Relaxed structures from a DFT study of a Si dangling bond (backed by three Si, a centre of the Pb family) near the interface of Si4O5N2 on Si(001)

They can include metastable forms and reference structures, such as a clean host or a free molecule. Learned potentials proposed many of the starting structures, and made any amorphous part.

A reaction's end (FH6N22O54Si154, net moment 1 μB), relaxed in r2SCAN:
237
Lattice="11.5491 0 0 0 11.5491 0 -0.5436 -0.5228 28.8671" pbc="T T T"
O 10.914 7.296 0.167
O 3.306 11.327 0.325
O 0.397 11.352 0.301
Si 10.303 11.419 0.502
Si 2.198 3.56 0.649
Si 9.3 3.846 0.564
O 5.149 6.027 0.589
Si 4.573 7.539 0.65
Si 4.95 11.257 0.622
Si 5.195 3.284 0.819
Si 9.469 7.451 1.005
Si 2.273 7.589 1.011
Si 1.848 11.353 1.119
Si 9.563 1.792 1.808
O 5.556 8.073 1.837
Si 5.471 5.236 2.031
Si 1.794 5.527 2.018
Si 9.554 9.581 1.962
Si 5.488 1.46 2.131
Si 1.839 1.83 2.229
Si 9.38 5.516 2.226
Si 5.537 9.665 2.282
Si 1.82 9.423 2.376
Si 7.586 1.721 3.259
Si 11.355 1.86 3.408
Si 7.39 5.603 3.412
Si 11.405 5.558 3.424
Si 7.618 9.653 3.387
Si 3.65 5.56 3.501
Si 11.341 9.456 3.512
Si 3.699 1.724 3.626
Si 3.691 9.566 3.735
Si 7.497 3.649 4.73
Si 7.499 7.609 4.7
Si 7.583 -0.065 4.815
Si 11.357 7.498 4.809
Si 11.364 11.449 4.78
Si 3.7 3.686 4.911
Si 11.379 3.703 4.856
Si 3.7 7.512 4.869
Si 3.642 11.448 5.047
Si 9.408 7.532 6.131
Si 9.477 -0.106 6.189
Si 1.747 3.681 6.232
Si 5.645 3.67 6.211
Si 9.414 3.699 6.158
Si 1.737 7.533 6.182
Si 5.642 7.554 6.18
Si 1.669 11.435 6.25
Si 5.658 11.426 6.217
Si 5.65 5.625 7.548
Si 9.419 5.629 7.535
Si 1.71 9.474 7.53
Si 5.617 9.481 7.545
Si 9.444 9.478 7.505
Si 1.725 1.78 7.609
Si 5.626 1.766 7.59
Si 9.454 1.793 7.567
Si 1.747 5.626 7.572
Si 3.681 1.753 8.919
Si 7.536 1.759 8.94
Si 3.701 5.631 8.91
Si 7.536 5.63 8.945
Si 11.355 5.627 8.917
Si 3.65 9.494 8.867
Si 7.536 9.488 8.904
Si 11.358 9.482 8.896
Si 11.365 1.779 8.954
Si 3.662 7.594 10.248
Si -0.173 -0.164 10.304
Si 3.661 -0.169 10.28
Si 7.52 -0.162 10.315
Si -0.172 3.695 10.289
Si 3.688 3.677 10.258
Si 7.526 3.682 10.272
Si -0.174 7.582 10.261
Si 7.527 7.584 10.276
Si 9.442 3.639 11.615
Si 1.774 3.661 11.631
Si 5.604 3.691 11.625
Si 1.747 7.552 11.641
Si 9.465 7.599 11.617
Si 5.58 7.659 11.611
Si 1.763 -0.172 11.681
Si 5.565 -0.159 11.665
Si 9.456 -0.162 11.672
Si 9.475 5.612 12.836
Si 5.532 5.696 12.854
Si 9.447 1.748 13.048
Si 5.573 1.767 13.012
Si 1.756 5.588 12.961
Si 1.756 1.756 13.05
Si 1.795 9.453 13.062
Si 5.609 9.524 13.114
Si 9.444 9.488 13.061
Si 7.514 5.765 14.044
Si -0.218 5.44 14.239
Si 3.688 5.671 14.317
Si -0.174 1.695 14.437
Si 7.49 1.715 14.385
Si 3.683 1.836 14.432
Si -0.152 9.409 14.394
Si 3.691 9.451 14.522
Si 7.562 9.604 14.508
Si 7.329 3.85 15.291
Si -0.132 7.361 15.526
Si 7.529 7.534 15.597
Si -0.119 -0.256 15.799
Si 3.754 -0.095 15.778
Si -0.267 3.614 15.821
Si 3.596 3.817 15.773
Si 3.732 7.473 15.879
Si 7.662 -0.045 16.04
H 1.12 1.719 16.817
Si 9.071 3.849 16.751
Si 5.622 4.424 16.809
Si 9.487 7.072 16.785
Si 1.677 6.892 16.93
Si 5.778 6.783 16.957
Si 1.672 4.4 17.085
Si 1.996 0.567 17.199
Si 5.615 -0.078 17.326
N 9.291 5.416 17.422
Si 9.758 -0.051 17.502
O 8.325 2.736 17.776
F 3.15 1.727 17.868
O 1.363 7.85 18.236
O 5.335 10.084 18.221
O 6.047 3.907 18.341
N 9.773 7.623 18.422
N 5.728 1.276 18.452
O 6.283 6.965 18.513
O 9.5 10.225 18.47
O 10.275 1.115 18.555
Si 6.927 2.562 18.613
O 1.84 3.825 18.612
Si 9.696 5.995 18.961
Si 1.847 -0.044 19.438
Si 9.391 8.925 19.432
O 11.121 5.434 19.484
O 3.406 8.645 19.597
Si 4.423 9.917 19.589
N 3.56 -0.144 19.687
Si 4.508 1.324 19.745
Si 1.795 8.37 19.699
Si 7.133 7.06 19.895
N 1.041 1.505 20.017
N 7.801 8.663 20.015
Si 10.868 1.329 20.075
O 7.43 2.326 20.123
Si 1.909 3.068 20.053
N 8.475 5.919 20.134
N 1.164 9.991 20.056
N 3.483 2.548 20.556
O 1.336 7.106 20.691
O 7.556 -0.302 20.814
Si 0.434 5.699 20.841
O 10.365 9.016 20.78
O 5.424 9.67 20.833
O 10.591 -0.009 20.933
O 10.127 2.505 20.912
H 6.137 6.84 20.943
O 1.319 4.304 21.038
Si 7.026 9.742 21.08
Si 7.034 1.187 21.233
Si -0.116 10.189 21.196
N 5.357 1.172 21.316
Si 9.002 5.644 21.743
N 10.733 5.875 22.044
H 2.882 0.572 22.091
Si 3.885 1.64 22.056
O 8.604 4.159 22.243
Si 9.226 2.673 22.277
O 7.973 1.65 22.47
O 8.09 6.695 22.57
O 7.339 9.275 22.614
O 0.542 10.369 22.677
Si 7.231 7.824 23.329
O 5.641 7.446 23.372
O 3.967 2.06 23.638
O 10.158 2.453 23.57
H 1.256 4.744 23.733
Si 10.953 6.169 23.728
O 10.796 7.756 24.079
Si 1.011 10.901 24.165
H 7.074 4.389 24.34
N 0.857 5.471 24.312
O 3.225 8.104 24.34
O 2.518 -0.055 24.364
O 9.645 5.541 24.475
O 0.053 0.564 24.624
Si 4.705 7.525 24.69
Si 3.589 1.055 24.901
Si 10.486 1.679 24.944
N 7.833 7.756 24.932
N 0.878 9.497 25.133
N 7.107 4.96 25.174
Si 8.381 6.094 25.327
Si 10.905 8.767 25.349
O 4.917 0.28 25.418
O 4.598 6.04 25.375
O 9.788 9.927 25.435
Si 2.195 8.513 25.547
O 9.211 0.935 25.614
N 5.376 8.631 25.826
O 11.008 2.797 25.975
Si 1.348 5.559 25.965
Si 7.057 8.841 26.043
N 7.272 10.563 26.026
O 3.034 1.963 26.122
Si 5.73 5.156 26.168
O 1.809 7.087 26.219
Si 8.899 11.027 26.246
O 2.476 4.481 26.397
Si 5.931 -0.07 26.651
O 10.879 7.926 26.727
O 2.956 9.39 26.66
N 5.096 3.683 26.793
Si 3.402 3.294 27.008
N 0.004 5.266 27.011
N 8.866 6.165 26.953
Si 4.451 9.113 27.175
O 6.492 1.309 27.299
Si -0.395 3.626 27.346
O 6.289 6.045 27.42
Si 10.457 6.52 27.428
O 7.449 8.392 27.562
O 9.223 11.015 27.84
Si 6.079 2.762 27.923
N 5.099 10.551 27.881
Si 7.621 6.805 27.954
O 0.72 2.837 28.2
O 4.374 7.9 28.224
O 9.888 3.601 28.317
O 7.43 3.457 28.479
H 1.209 7.312 28.524
N 3.19 2.987 28.724

A reaction's end (FH6N22O54Si154, net moment 1 μB), relaxed in r2SCAN:
237
Lattice="11.5491 0 0 0 11.5491 0 -0.5436 -0.5228 28.8671" pbc="T T T"
O 10.911 7.292 0.167
O 3.304 11.326 0.326
O 0.396 11.352 0.302
Si 10.301 11.42 0.502
Si 9.297 3.845 0.571
O 5.15 6.027 0.595
Si 4.947 11.255 0.627
Si 2.195 3.559 0.652
Si 4.572 7.537 0.656
Si 5.195 3.285 0.826
Si 9.466 7.449 1.007
Si 2.272 7.591 1.015
Si 1.846 11.353 1.122
Si 9.559 1.791 1.812
O 5.551 8.073 1.845
Si 5.47 5.237 2.04
Si 1.791 5.528 2.021
Si 9.551 9.582 1.963
Si 5.484 1.46 2.136
Si 1.836 1.83 2.232
Si 9.375 5.517 2.231
Si 5.533 9.666 2.29
Si 1.817 9.425 2.38
Si 7.582 1.723 3.264
Si 11.352 1.862 3.411
Si 7.387 5.607 3.421
Si 11.402 5.562 3.428
Si 7.615 9.655 3.393
Si 3.646 5.563 3.507
Si 11.337 9.458 3.515
Si 3.695 1.728 3.631
Si 3.687 9.57 3.742
Si 7.494 3.651 4.737
Si 7.495 7.612 4.709
Si 7.581 -0.062 4.821
Si 11.352 7.501 4.814
Si 11.361 11.453 4.783
Si 3.696 3.689 4.916
Si 11.376 3.706 4.859
Si 3.695 7.516 4.878
Si 3.638 11.453 5.053
Si 9.405 7.535 6.141
Si 9.476 -0.1 6.194
Si 1.742 3.686 6.238
Si 5.64 3.676 6.218
Si 9.413 3.703 6.163
Si 1.731 7.537 6.19
Si 5.637 7.561 6.19
Si 5.655 11.434 6.223
Si 1.663 -0.108 6.255
Si 9.417 5.63 7.543
Si 1.703 9.481 7.536
Si 9.443 9.485 7.511
Si 1.72 1.786 7.617
Si 5.623 1.773 7.599
Si 9.454 1.799 7.574
Si 1.741 5.631 7.58
Si 5.646 5.629 7.556
Si 5.614 9.491 7.554
Si 3.676 1.761 8.927
Si 7.536 1.768 8.947
Si 3.694 5.637 8.918
Si 11.351 5.633 8.93
Si 3.642 9.507 8.87
Si 7.537 9.501 8.91
Si 11.354 9.492 8.909
Si 11.362 1.787 8.965
Si 7.532 5.63 8.952
Si 3.656 7.606 10.247
Si -0.178 -0.153 10.319
Si 3.652 -0.159 10.29
Si 7.526 -0.148 10.324
Si -0.177 3.701 10.306
Si 3.679 3.684 10.27
Si 7.521 3.685 10.288
Si -0.177 7.59 10.274
Si 7.534 7.589 10.27
Si 9.437 3.65 11.634
Si 5.592 3.69 11.639
Si 9.458 7.612 11.627
Si 5.585 7.668 11.59
Si 1.756 -0.156 11.699
Si 5.564 -0.151 11.66
Si 9.455 -0.141 11.694
Si 1.768 3.666 11.652
Si 1.747 7.565 11.652
Si 5.537 5.714 12.838
Si 9.483 5.623 12.852
Si 5.55 1.759 13.029
Si 1.759 5.599 12.972
Si 1.734 1.767 13.085
Si 9.447 1.77 13.082
Si 1.801 9.466 13.076
Si 5.63 9.525 13.093
Si 9.447 9.498 13.073
Si 7.511 5.794 14.038
Si -0.212 5.453 14.258
Si 3.704 5.691 14.307
Si 7.47 1.727 14.389
Si -0.155 9.418 14.395
Si -0.189 1.72 14.487
Si 3.663 1.817 14.461
Si 3.729 9.45 14.495
Si 7.557 9.627 14.516
Si 7.257 3.874 15.257
Si -0.119 7.37 15.532
Si 7.536 7.554 15.6
Si 3.619 3.836 15.745
Si -0.199 -0.256 15.821
Si 3.752 -0.141 15.803
Si 3.747 7.495 15.866
Si -0.263 3.567 15.963
Si 7.614 -0.016 16.063
Si 8.993 3.878 16.705
Si 5.606 4.463 16.808
Si 9.496 7.082 16.785
Si 1.703 6.929 16.93
Si 1.759 0.098 17.024
Si 5.782 6.81 16.953
F 1.87 1.738 17.079
Si 1.764 4.461 17.088
Si 5.578 -0.055 17.318
H 11.141 2.946 17.381
N 9.29 5.416 17.407
Si 9.659 -0.064 17.487
O 8.279 2.762 17.75
O 1.369 7.896 18.226
O 5.364 10.102 18.227
O 6.031 3.952 18.347
N 5.638 1.34 18.425
N 9.774 7.611 18.433
O 6.278 6.976 18.515
O 9.456 10.198 18.455
O 10.186 1.079 18.566
Si 6.89 2.594 18.598
O 2.014 3.845 18.599
Si 9.691 5.981 18.954
Si 1.839 -0.074 19.378
Si 9.381 8.916 19.436
O 11.12 5.416 19.469
N 3.556 -0.109 19.621
O 3.414 8.66 19.585
Si 4.427 9.933 19.569
Si 1.804 8.371 19.703
Si 4.532 1.319 19.793
N 1.043 1.497 19.907
Si 7.126 7.047 19.897
Si 10.864 1.321 20.037
Si 1.923 3.06 20.021
N 7.794 8.646 20.031
O 7.407 2.307 20.096
N 8.471 5.903 20.128
N 1.185 9.982 20.088
N 3.477 2.523 20.57
O 1.348 7.084 20.67
O 7.557 -0.311 20.805
Si 0.434 5.684 20.825
O 10.361 9.029 20.778
O 5.41 9.7 20.83
O 10.622 0.003 20.936
O 10.149 2.505 20.894
H 6.129 6.814 20.942
O 1.305 4.277 21.008
Si 7.016 9.736 21.08
Si 7.048 1.179 21.229
Si -0.108 10.19 21.205
N 5.367 1.16 21.343
Si 9.005 5.639 21.737
N 10.739 5.872 22.034
H 2.897 0.524 22.091
Si 3.877 1.613 22.075
O 8.62 4.15 22.235
Si 9.255 2.668 22.263
O 7.999 1.645 22.449
O 8.09 6.692 22.561
O 7.32 9.272 22.616
O 0.53 10.364 22.696
Si 7.227 7.817 23.327
O 5.638 7.434 23.373
O 3.949 2.048 23.647
O 10.179 2.442 23.56
H 1.243 4.724 23.741
Si 10.955 6.166 23.722
O 10.799 7.751 24.076
Si 1.007 10.893 24.18
H 7.073 4.382 24.34
N 0.856 5.465 24.311
O 3.224 8.098 24.343
O 2.518 -0.067 24.375
O 9.643 5.538 24.464
O 0.06 0.562 24.644
Si 4.704 7.518 24.693
Si 3.583 1.043 24.918
Si 10.486 1.675 24.945
N 7.833 7.751 24.928
N 0.877 9.49 25.144
N 7.106 4.955 25.172
Si 8.381 6.087 25.325
O 4.917 0.276 25.423
O 4.597 6.032 25.376
Si 10.903 8.759 25.35
O 9.787 9.921 25.433
O 9.205 0.929 25.6
Si 2.195 8.506 25.553
N 5.377 8.624 25.827
O 10.993 2.797 25.979
Si 1.346 5.552 25.966
Si 7.058 8.836 26.041
N 7.272 10.558 26.027
O 3.03 1.955 26.135
Si 5.729 5.149 26.169
O 1.808 7.079 26.221
Si 8.899 11.023 26.244
O 2.474 4.472 26.393
Si 5.932 -0.075 26.658
O 10.875 7.918 26.726
O 2.958 9.382 26.665
N 5.095 3.676 26.795
Si 3.401 3.291 27.014
N 0.003 5.261 27.012
N 8.866 6.156 26.95
Si 4.454 9.106 27.179
O 6.491 1.304 27.304
Si -0.397 3.622 27.352
O 6.289 6.039 27.419
Si 10.455 6.513 27.43
O 7.453 8.385 27.558
O 9.226 11.02 27.836
Si 6.079 2.759 27.929
N 5.1 10.545 27.885
Si 7.622 6.798 27.953
O 0.723 2.833 28.197
O 4.379 7.893 28.227
O 9.892 3.602 28.331
O 7.432 3.453 28.476
H 1.207 7.315 28.528
N 3.19 2.99 28.73

A reaction's end (FH6N22O54Si154, net moment 1 μB), relaxed in r2SCAN:
237
Lattice="11.5491 0 0 0 11.5491 0 -0.5436 -0.5228 28.8671" pbc="T T T"
O 10.912 7.296 0.17
O 3.304 11.325 0.323
O 0.395 11.35 0.297
Si 10.301 11.421 0.496
Si 2.195 3.557 0.645
Si 9.297 3.846 0.569
O 5.147 6.026 0.589
Si 4.947 11.255 0.622
Si 4.571 7.537 0.65
Si 5.195 3.284 0.821
Si 9.466 7.451 1.007
Si 2.271 7.589 1.01
Si 1.846 11.351 1.117
Si 9.56 1.791 1.808
O 5.552 8.072 1.839
Si 5.468 5.236 2.033
Si 1.79 5.526 2.014
Si 9.55 9.583 1.959
Si 5.485 1.459 2.131
Si 1.835 1.828 2.226
Si 9.374 5.518 2.229
Si 5.533 9.664 2.283
Si 1.817 9.423 2.376
Si 7.582 1.721 3.259
Si 11.352 1.859 3.407
Si 7.385 5.605 3.415
Si 11.401 5.559 3.423
Si 7.615 9.653 3.388
Si 3.645 5.56 3.5
Si 11.337 9.456 3.511
Si 3.695 1.724 3.624
Si 3.687 9.566 3.736
Si 7.493 3.649 4.73
Si 7.495 7.61 4.702
Si 7.58 -0.064 4.815
Si 11.352 7.498 4.809
Si 11.361 11.449 4.779
Si 3.695 3.686 4.909
Si 11.376 3.703 4.854
Si 3.696 7.512 4.87
Si 3.639 11.449 5.047
Si 9.404 7.532 6.134
Si 9.475 -0.104 6.189
Si 1.743 3.682 6.231
Si 5.639 3.671 6.21
Si 9.412 3.7 6.157
Si 1.733 7.534 6.184
Si 5.638 7.555 6.183
Si 5.655 11.428 6.218
Si 1.665 -0.113 6.25
Si 5.646 5.623 7.548
Si 9.416 5.626 7.537
Si 1.706 9.476 7.531
Si 5.615 9.483 7.547
Si 9.44 9.481 7.505
Si 1.721 1.782 7.61
Si 5.622 1.769 7.591
Si 9.452 1.795 7.568
Si 1.743 5.626 7.573
Si 3.677 1.756 8.919
Si 7.533 1.764 8.94
Si 3.696 5.632 8.911
Si 7.531 5.622 8.946
Si 11.352 5.628 8.921
Si 3.647 9.498 8.866
Si 7.535 9.494 8.906
Si 11.353 9.487 8.898
Si 11.362 1.782 8.956
Si 3.658 7.597 10.246
Si -0.177 -0.16 10.307
Si 3.659 -0.166 10.28
Si 7.52 -0.152 10.316
Si -0.176 3.696 10.296
Si 3.684 3.679 10.262
Si 7.521 3.678 10.285
Si -0.178 7.586 10.261
Si 7.528 7.579 10.266
Si 9.441 3.639 11.628
Si 1.771 3.666 11.637
Si 5.593 3.685 11.638
Si 1.742 7.564 11.642
Si 9.457 7.596 11.613
Si 5.584 7.657 11.597
Si 1.762 -0.168 11.681
Si 5.563 -0.153 11.662
Si 9.453 -0.151 11.677
Si 9.478 5.615 12.845
Si 5.536 5.701 12.849
Si 5.558 1.758 13.033
Si 1.751 5.601 12.958
Si 9.434 9.485 13.046
Si 1.754 1.757 13.056
Si 9.453 1.752 13.072
Si 1.797 9.465 13.071
Si 5.62 9.52 13.094
Si 7.513 5.771 14.048
Si -0.214 5.454 14.251
Si 3.687 5.699 14.302
Si 7.483 1.72 14.39
Si -0.176 9.421 14.367
Si -0.157 1.72 14.455
Si 3.661 1.835 14.458
Si 3.717 9.456 14.508
Si 7.558 9.608 14.502
Si 7.33 3.856 15.295
Si -0.138 7.386 15.526
Si 7.526 7.542 15.599
Si -0.186 -0.25 15.801
Si 3.761 -0.112 15.822
Si -0.261 3.629 15.84
Si 3.591 3.855 15.753
Si 3.735 7.489 15.88
Si 7.634 -0.04 16.044
Si 9.072 3.863 16.755
Si 5.619 4.428 16.805
Si 9.485 7.087 16.788
Si 1.672 6.919 16.925
Si 5.779 6.786 16.96
Si 1.754 11.213 17.024
Si 1.671 4.436 17.082
Si 5.627 -0.089 17.339
H 2.823 1.415 17.386
N 9.294 5.43 17.421
Si 9.682 -0.054 17.475
O 8.329 2.762 17.791
F 3.372 2.077 17.852
O 5.366 10.058 18.215
O 6.024 3.888 18.337
O 1.361 7.838 18.257
N 9.774 7.632 18.427
O 10.238 1.109 18.52
N 5.769 1.25 18.481
O 6.283 6.96 18.517
O 9.473 10.226 18.465
Si 6.934 2.566 18.622
O 1.833 3.872 18.616
Si 9.7 6.004 18.962
Si 1.857 -0.082 19.374
Si 9.383 8.933 19.434
O 11.124 5.438 19.486
N 3.571 -0.123 19.61
O 3.417 8.645 19.589
Si 4.432 9.918 19.566
Si 1.809 8.357 19.717
Si 4.54 1.322 19.764
N 1.057 1.481 19.89
Si 7.133 7.058 19.898
Si 10.876 1.32 20.016
Si 1.914 3.06 20.028
N 7.795 8.662 20.022
O 7.429 2.344 20.139
N 8.479 5.92 20.134
N 1.195 9.976 20.097
N 3.482 2.535 20.559
O 1.359 7.082 20.703
O 7.56 -0.302 20.819
Si 0.441 5.683 20.843
O 10.363 9.03 20.778
O 5.414 9.698 20.831
O 10.619 -0.002 20.9
O 10.162 2.496 20.884
H 6.137 6.835 20.946
O 1.306 4.27 21.037
Si 7.019 9.745 21.082
Si 7.047 1.189 21.24
Si -0.107 10.193 21.201
N 5.364 1.169 21.334
Si 9.01 5.64 21.741
N 10.74 5.873 22.045
H 2.891 0.546 22.078
Si 3.879 1.63 22.061
O 8.632 4.146 22.228
Si 9.262 2.662 22.254
O 8.007 1.642 22.464
O 8.09 6.684 22.571
O 7.327 9.269 22.614
O 0.515 10.384 22.695
Si 7.229 7.816 23.327
O 5.639 7.435 23.372
O 10.195 2.439 23.548
O 3.95 2.055 23.639
H 1.244 4.724 23.745
Si 10.956 6.165 23.73
O 10.798 7.75 24.082
Si 1.007 10.901 24.179
H 7.078 4.379 24.346
N 0.859 5.466 24.315
O 3.225 8.099 24.34
O 2.52 -0.063 24.366
O 9.645 5.535 24.473
O 0.066 0.568 24.66
Si 4.705 7.52 24.691
Si 3.585 1.049 24.906
Si 10.487 1.68 24.941
N 7.834 7.752 24.93
N 0.878 9.492 25.138
N 7.107 4.956 25.174
Si 8.382 6.089 25.327
O 4.917 0.28 25.417
O 4.598 6.035 25.377
Si 10.905 8.763 25.351
O 9.788 9.925 25.432
Si 2.196 8.509 25.549
O 9.204 0.934 25.593
N 5.377 8.627 25.825
O 10.983 2.809 25.975
Si 1.348 5.556 25.969
Si 7.059 8.838 26.04
N 7.272 10.56 26.024
O 3.031 1.959 26.126
Si 5.73 5.151 26.169
O 1.809 7.084 26.221
Si 8.899 11.028 26.238
O 2.477 4.477 26.398
Si 5.931 -0.072 26.651
O 10.877 7.926 26.73
O 2.959 9.388 26.66
N 5.096 3.678 26.793
Si 3.402 3.291 27.01
N 0.005 5.267 27.015
N 8.867 6.162 26.953
Si 4.454 9.109 27.175
O 6.492 1.305 27.3
Si -0.398 3.627 27.349
O 6.29 6.042 27.42
Si 10.457 6.52 27.432
O 7.451 8.39 27.559
O 9.226 11.026 27.831
Si 6.08 2.759 27.925
N 5.1 10.548 27.881
Si 7.622 6.803 27.953
O 0.723 2.833 28.189
O 4.376 7.896 28.223
O 9.895 3.607 28.334
O 7.434 3.453 28.474
H 1.206 7.315 28.524
N 3.19 2.986 28.726

A reaction's end (FH6N22O54Si154, net moment 1 μB), relaxed in r2SCAN:
237
Lattice="11.5491 0 0 0 11.5491 0 -0.5436 -0.5228 28.8671" pbc="T T T"
O 10.91 7.286 0.17
O 0.393 11.345 0.298
O 3.302 11.319 0.323
Si 10.299 11.415 0.498
Si 9.296 3.839 0.571
O 5.148 6.018 0.592
Si 4.944 11.246 0.627
Si 2.193 3.552 0.651
Si 4.57 7.529 0.653
Si 5.195 3.278 0.827
Si 9.465 7.443 1.008
Si 2.269 7.582 1.012
Si 1.843 11.346 1.118
Si 9.558 1.784 1.81
O 5.55 8.065 1.841
Si 5.468 5.23 2.037
Si 1.786 5.52 2.018
Si 9.548 9.576 1.959
Si 5.483 1.451 2.134
Si 1.832 1.822 2.228
Si 9.372 5.51 2.231
Si 5.53 9.657 2.288
Si 1.814 9.417 2.376
Si 7.581 1.716 3.261
Si 11.349 1.855 3.41
Si 7.385 5.599 3.418
Si 11.399 5.554 3.426
Si 7.612 9.648 3.389
Si 3.642 5.554 3.502
Si 11.334 9.451 3.512
Si 3.692 1.72 3.626
Si 3.683 9.56 3.739
Si 7.492 3.644 4.733
Si 7.493 7.604 4.703
Si 7.579 -0.069 4.816
Si 11.349 7.493 4.811
Si 11.358 11.444 4.781
Si 3.693 3.681 4.911
Si 11.374 3.698 4.858
Si 3.691 7.506 4.871
Si 3.635 11.445 5.047
Si 9.4 7.527 6.136
Si 9.472 -0.108 6.191
Si 1.741 3.678 6.236
Si 5.637 3.667 6.211
Si 9.409 3.696 6.161
Si 1.73 7.528 6.185
Si 5.634 7.549 6.18
Si 5.652 11.427 6.214
Si 1.662 11.433 6.252
Si 5.642 5.619 7.55
Si 9.412 5.623 7.541
Si 1.705 9.472 7.531
Si 5.611 9.48 7.536
Si 9.438 9.476 7.506
Si 1.719 1.778 7.613
Si 5.619 1.765 7.591
Si 9.449 1.79 7.571
Si 1.739 5.623 7.578
Si 3.675 1.753 8.923
Si 7.529 1.76 8.941
Si 3.693 5.627 8.916
Si 7.525 5.622 8.948
Si 11.348 5.627 8.925
Si 3.65 9.496 8.86
Si 7.525 9.49 8.898
Si 11.352 9.483 8.896
Si 11.359 1.778 8.959
Si 3.667 7.599 10.242
Si -0.176 -0.165 10.306
Si 3.66 -0.173 10.278
Si 7.513 -0.161 10.311
Si -0.181 3.693 10.299
Si 3.674 3.674 10.269
Si 7.511 3.677 10.284
Si -0.174 7.587 10.264
Si 7.521 7.584 10.264
Si 9.43 3.642 11.623
Si 1.76 3.656 11.649
Si 5.585 3.682 11.642
Si 1.757 7.564 11.635
Si 9.451 7.613 11.604
Si 5.584 7.655 11.607
Si 1.766 -0.173 11.678
Si 5.561 -0.157 11.665
Si 9.447 -0.162 11.666
Si 9.459 5.632 12.822
Si 1.756 5.606 12.949
Si 5.527 5.696 12.858
Si 9.412 1.743 13.049
Si 5.534 1.755 13.036
Si 1.728 1.74 13.062
Si 1.808 9.46 13.067
Si 5.624 9.521 13.105
Si 9.44 9.491 13.06
Si 7.513 5.776 14.043
Si -0.226 5.5 14.201
Si 3.685 5.681 14.32
Si -0.218 1.669 14.42
Si 7.461 1.714 14.386
Si -0.158 9.411 14.373
Si 3.643 1.824 14.466
Si 3.721 9.455 14.514
Si 7.561 9.619 14.518
H 1.36 3.574 15.022
Si 7.357 3.852 15.28
Si -0.115 7.379 15.526
Si 7.549 7.543 15.597
Si -0.088 3.669 15.726
Si -0.209 -0.273 15.801
Si 3.739 -0.12 15.819
Si 3.631 3.834 15.782
Si 3.756 7.489 15.875
Si 7.615 -0.02 16.066
Si 9.085 3.832 16.763
Si 5.661 4.447 16.801
Si 9.511 7.068 16.78
Si 1.703 6.928 16.933
Si 1.731 0.115 17.025
Si 5.8 6.799 16.951
F 1.715 1.761 17.061
Si 1.765 4.431 17.14
Si 5.578 -0.048 17.325
N 9.331 5.399 17.414
Si 9.673 -0.058 17.48
O 8.299 2.751 17.794
O 1.364 7.888 18.235
O 5.367 10.103 18.224
N 5.648 1.339 18.446
O 6.054 3.954 18.357
N 9.78 7.613 18.425
O 10.248 1.102 18.526
O 6.29 6.971 18.514
O 9.472 10.216 18.468
Si 6.899 2.593 18.625
O 2.023 3.835 18.651
Si 9.716 5.985 18.959
Si 1.847 -0.073 19.385
Si 9.39 8.919 19.43
O 11.143 5.42 19.481
N 3.563 -0.113 19.627
O 3.42 8.656 19.58
Si 4.433 9.928 19.567
Si 1.81 8.368 19.709
Si 4.543 1.311 19.815
N 1.058 1.493 19.935
Si 7.141 7.043 19.893
Si 10.877 1.32 20.026
N 7.804 8.646 20.025
O 7.404 2.309 20.127
Si 1.935 3.05 20.07
N 8.49 5.903 20.127
N 1.195 9.98 20.092
N 3.491 2.513 20.604
O 1.363 7.083 20.683
O 7.566 -0.317 20.812
Si 0.448 5.684 20.844
O 10.371 9.021 20.774
O 5.418 9.692 20.827
O 10.617 -0.005 20.907
O 10.151 2.497 20.885
H 6.146 6.81 20.939
O 1.312 4.273 21.047
Si 7.023 9.729 21.079
Si 7.056 1.168 21.248
Si -0.106 10.19 21.2
N 5.376 1.139 21.364
Si 9.013 5.633 21.738
N 10.744 5.87 22.042
H 2.913 0.501 22.108
Si 3.889 1.595 22.097
O 8.63 4.142 22.231
Si 9.265 2.66 22.261
O 8.015 1.633 22.464
O 8.092 6.68 22.563
O 7.325 9.261 22.613
O 0.52 10.376 22.694
Si 7.229 7.806 23.326
O 5.64 7.425 23.372
O 10.197 2.436 23.553
O 3.952 2.04 23.665
H 1.242 4.715 23.745
Si 10.955 6.158 23.73
O 10.796 7.743 24.082
Si 1.005 10.89 24.182
H 7.075 4.372 24.343
N 0.858 5.459 24.315
O 3.225 8.089 24.341
O 2.516 -0.074 24.381
O 9.643 5.527 24.468
O 0.062 0.558 24.657
Si 4.705 7.51 24.692
Si 3.581 1.032 24.93
Si 10.486 1.672 24.944
N 7.834 7.742 24.928
N 0.877 9.481 25.139
N 7.106 4.946 25.174
Si 8.381 6.079 25.327
O 4.915 0.263 25.43
O 4.598 6.024 25.376
Si 10.903 8.754 25.353
O 9.788 9.917 25.433
Si 2.196 8.5 25.55
O 9.201 0.925 25.591
N 5.377 8.616 25.826
O 10.984 2.797 25.979
Si 1.348 5.546 25.97
Si 7.059 8.828 26.041
N 7.272 10.55 26.026
O 3.027 1.944 26.146
Si 5.729 5.141 26.17
O 1.81 7.074 26.221
Si 8.898 11.02 26.24
O 2.476 4.466 26.396
Si 5.933 -0.085 26.662
O 10.876 7.916 26.731
O 2.959 9.378 26.66
N 5.095 3.668 26.796
Si 3.401 3.284 27.019
N 0.004 5.257 27.015
N 8.867 6.151 26.952
Si 4.454 9.098 27.178
O 6.491 1.295 27.306
Si -0.397 3.618 27.353
O 6.29 6.032 27.419
Si 10.456 6.509 27.433
O 7.453 8.379 27.558
O 9.226 11.021 27.832
Si 6.079 2.75 27.93
N 5.101 10.534 27.887
Si 7.622 6.792 27.954
O 0.726 2.826 28.192
O 4.374 7.883 28.223
O 9.895 3.599 28.336
O 7.434 3.446 28.473
H 1.205 7.307 28.525
N 3.189 2.985 28.734
